Relaxed crystal structures

Mg2Ga2SeS4 (P-3m1), relaxed in rev-vdW-DF2:
{"group": "P-3m1", "cell": {"a": 3.761, "c": 15.385}, "sites": [["Mg", "2d", "1/3", "2/3", 0.1061], ["Ga", "2d", "1/3", "2/3", 0.6656], ["Se", "1a", 0, 0, 0], ["S", "2d", "1/3", "2/3", 0.399], ["S", "2d", "1/3", "2/3", 0.8091]]}

Ca2Ga2SeS4 (P-3m1), relaxed in rev-vdW-DF2:
{"group": "P-3m1", "cell": {"a": 3.899, "c": 15.993}, "sites": [["Ca", "2d", "1/3", "2/3", 0.1123], ["Ga", "2d", "1/3", "2/3", 0.6537], ["Se", "1a", 0, 0, 0], ["S", "2d", "1/3", "2/3", 0.4048], ["S", "2d", "1/3", "2/3", 0.7912]]}

Sr2Ga2S5 (P-3m1), relaxed in rev-vdW-DF2:
{"group": "P-3m1", "cell": {"a": 3.974, "c": 16.274}, "sites": [["Sr", "2d", "1/3", "2/3", 0.1123], ["Ga", "2d", "1/3", "2/3", 0.6469], ["S", "1a", 0, 0, 0], ["S", "2d", "1/3", "2/3", 0.4086], ["S", "2d", "1/3", "2/3", 0.782]]}

Ca2In2SeS4 (P-3m1), relaxed in rev-vdW-DF2:
{"group": "P-3m1", "cell": {"a": 4.07, "c": 16.188}, "sites": [["Ca", "2d", "1/3", "2/3", 0.108], ["In", "2d", "1/3", "2/3", 0.6542], ["Se", "1a", 0, 0, 0], ["S", "2d", "1/3", "2/3", 0.4103], ["S", "2d", "1/3", "2/3", 0.8019]]}

Mg2Ga2TeS4 (P-3m1), relaxed in rev-vdW-DF2:
{"group": "P-3m1", "cell": {"a": 3.845, "c": 15.722}, "sites": [["Mg", "2d", "1/3", "2/3", 0.1227], ["Ga", "2d", "1/3", "2/3", 0.6578], ["Te", "1a", 0, 0, 0], ["S", "2d", "1/3", "2/3", 0.4005], ["S", "2d", "1/3", "2/3", 0.8004]]}

Mg2In2SeS4 (P-3m1), relaxed in rev-vdW-DF2:
{"group": "P-3m1", "cell": {"a": 3.91, "c": 15.795}, "sites": [["Mg", "2d", "1/3", "2/3", 0.1018], ["In", "2d", "1/3", "2/3", 0.6674], ["Se", "1a", 0, 0, 0], ["S", "2d", "1/3", "2/3", 0.4052], ["S", "2d", "1/3", "2/3", 0.8194]]}

Sr2In2S5 (P-3m1), relaxed in rev-vdW-DF2:
{"group": "P-3m1", "cell": {"a": 4.152, "c": 16.378}, "sites": [["Sr", "2d", "1/3", "2/3", 0.1083], ["In", "2d", "1/3", "2/3", 0.6465], ["S", "1a", 0, 0, 0], ["S", "2d", "1/3", "2/3", 0.414], ["S", "2d", "1/3", "2/3", 0.7922]]}
